Relaxed surfaces of Ta2S (Pbcm)

Miller indices refer to the conventional cell with roughly a = 7.3 Å, b = 5.5 Å, c = 15.0 Å. A slab's termination, or an adsorbate's site, needn't be the most stable one. Unless it was free, the lattice is the bulk crystal's, which may come from another functional.

A (001) slab (12 S and 24 Ta atoms), relaxed in LDA:
36
Lattice="5.5188 0 0 0 7.2886 0 0 0 29.9114" pbc="T T F"
S 1.367 1.098 7.539
S 4.184 3.034 8.782
S 1.456 4.26 8.809
Ta 4.914 0.71 8.907
Ta 2.059 6.544 8.89
Ta 2.137 2.06 9.753
Ta 4.901 5.228 9.765
Ta 4.793 2.563 11.146
Ta 0.741 0.039 11.244
Ta 2.028 4.715 11.177
Ta 3.5 7.218 11.216
Ta 2.166 2.058 12.644
Ta 4.93 5.221 12.657
S 4.238 3.004 13.465
S 1.48 4.272 13.496
Ta 4.93 0.71 13.621
Ta 2.176 6.574 13.621
S 1.378 1.316 14.955
S 4.141 5.973 14.956
Ta 3.343 0.715 16.29
Ta 0.588 6.578 16.291
S 4.039 3.017 16.415
S 1.281 4.284 16.446
Ta 0.589 2.067 17.255
Ta 3.353 5.231 17.267
Ta 2.019 0.071 18.695
Ta 3.491 2.574 18.735
Ta 4.778 7.25 18.668
Ta 0.726 4.726 18.765
Ta 0.618 2.06 20.147
Ta 3.382 5.228 20.159
Ta 3.459 0.744 21.021
Ta 0.605 6.579 21.004
S 4.063 3.029 21.102
S 1.335 4.255 21.13
S 4.152 6.19 22.373

A (001) slab (12 S and 24 Ta atoms), relaxed in LDA with the first 12 atoms held:
36
Lattice="5.5188 0 0 0 7.2886 0 0 0 28.5666" pbc="T T F"
Ta 2.181 2.063 12.651
Ta 4.94 5.226 12.651
S 4.238 3.016 13.508
S 1.479 4.273 13.508
Ta 4.939 0.701 13.611
Ta 2.179 6.587 13.611
S 1.38 1.309 14.956
S 4.139 5.979 14.956
Ta 3.34 0.701 16.3
Ta 0.58 6.587 16.3
S 4.04 3.016 16.404
S 1.281 4.273 16.404
S 1.393 1.148 7.531
S 4.153 6.14 7.531
Ta 4.903 0.736 8.829
S 4.214 3.024 8.839
S 1.455 4.264 8.839
Ta 2.144 6.552 8.829
Ta 2.154 2.05 9.754
Ta 4.914 5.238 9.754
Ta 0.755 0.047 11.22
Ta 4.812 2.56 11.183
Ta 2.052 4.729 11.183
Ta 3.514 7.242 11.22
Ta 0.585 2.07 17.261
Ta 3.344 5.219 17.261
Ta 2.024 0.062 18.675
Ta 3.501 2.564 18.746
Ta 0.742 4.725 18.746
Ta 4.783 7.227 18.675
Ta 0.615 2.044 20.157
Ta 3.375 5.244 20.157
Ta 3.413 0.689 20.983
Ta 0.654 6.599 20.983
S 4.053 3.018 21.123
S 1.294 4.27 21.123

A (100) slab (24 S and 48 Ta atoms), relaxed in LDA:
72
Lattice="5.5188 0 0 0 15.0114 0 0 0 28.2196" pbc="T T F"
S 1.289 1.574 7.359
S 1.289 5.931 7.359
S 1.471 9.08 7.359
S 1.471 13.437 7.359
Ta 0.651 3.753 8.041
Ta 2.108 11.259 8.041
Ta 3.291 2.342 8.523
Ta 3.291 5.164 8.523
Ta 4.987 9.847 8.523
Ta 4.987 12.67 8.523
S 4.139 0 9.066
S 4.139 7.506 9.066
Ta 0.579 1.321 9.749
Ta 0.579 6.184 9.749
Ta 2.18 8.827 9.749
Ta 2.18 13.69 9.749
Ta 4.753 3.753 10.446
Ta 3.525 11.259 10.446
Ta 1.98 3.753 10.563
Ta 0.779 11.259 10.563
Ta 3.323 1.32 11.149
Ta 3.323 6.186 11.149
Ta 4.955 8.826 11.149
Ta 4.955 13.691 11.149
S 1.38 0 11.774
S 1.38 7.506 11.774
Ta 0.545 2.278 12.519
Ta 0.545 5.228 12.519
Ta 2.215 9.784 12.519
Ta 2.215 12.733 12.519
Ta 3.436 3.753 13.047
Ta 4.842 11.259 13.047
S 4 1.448 13.479
S 4 6.058 13.479
S 4.278 8.954 13.479
S 4.278 13.563 13.479
S 1.241 1.448 14.741
S 1.241 6.058 14.741
S 1.518 8.954 14.741
S 1.518 13.563 14.741
Ta 0.676 3.753 15.173
Ta 2.083 11.259 15.173
Ta 3.304 2.278 15.7
Ta 3.304 5.228 15.7
Ta 4.974 9.784 15.7
Ta 4.974 12.733 15.7
S 4.139 0 16.446
S 4.139 7.506 16.446
Ta 0.563 1.32 17.071
Ta 0.563 6.186 17.071
Ta 2.196 8.826 17.071
Ta 2.196 13.691 17.071
Ta 4.74 3.753 17.656
Ta 3.538 11.259 17.656
Ta 1.993 3.753 17.774
Ta 0.766 11.259 17.774
Ta 3.338 1.321 18.471
Ta 3.338 6.184 18.471
Ta 4.94 8.827 18.471
Ta 4.94 13.69 18.471
S 1.38 0 19.154
S 1.38 7.506 19.154
Ta 0.532 2.342 19.697
Ta 0.532 5.164 19.697
Ta 2.227 9.847 19.697
Ta 2.227 12.67 19.697
Ta 3.411 3.753 20.179
Ta 4.867 11.259 20.179
S 4.048 1.574 20.861
S 4.048 5.931 20.861
S 4.23 9.08 20.861
S 4.23 13.437 20.861
